Relaxed surfaces of Mo3Zr4N2C2 (I4/mmm)

Miller indices refer to the conventional cell with roughly a = 3.3 Å, c = 28.0 Å. A slab's termination, or an adsorbate's site, needn't be the most stable one. Unless it was free, the lattice is the bulk crystal's, which may come from another functional.

A (001) slab (2 C, 3 Mo, 2 N and 4 Zr atoms), relaxed in r2SCAN:
11
Lattice="3.2666 0 0 0 3.2666 0 0 0 26.7164" pbc="T T F"
N 0 0 7.514
Zr 1.633 1.633 7.648
C 1.633 1.633 9.768
Zr 0 0 9.905
Mo 1.633 1.633 11.903
Mo 0 0 13.358
Mo 1.633 1.633 14.814
Zr 0 0 16.812
C 1.633 1.633 16.948
Zr 1.633 1.633 19.069
N 0 0 19.202
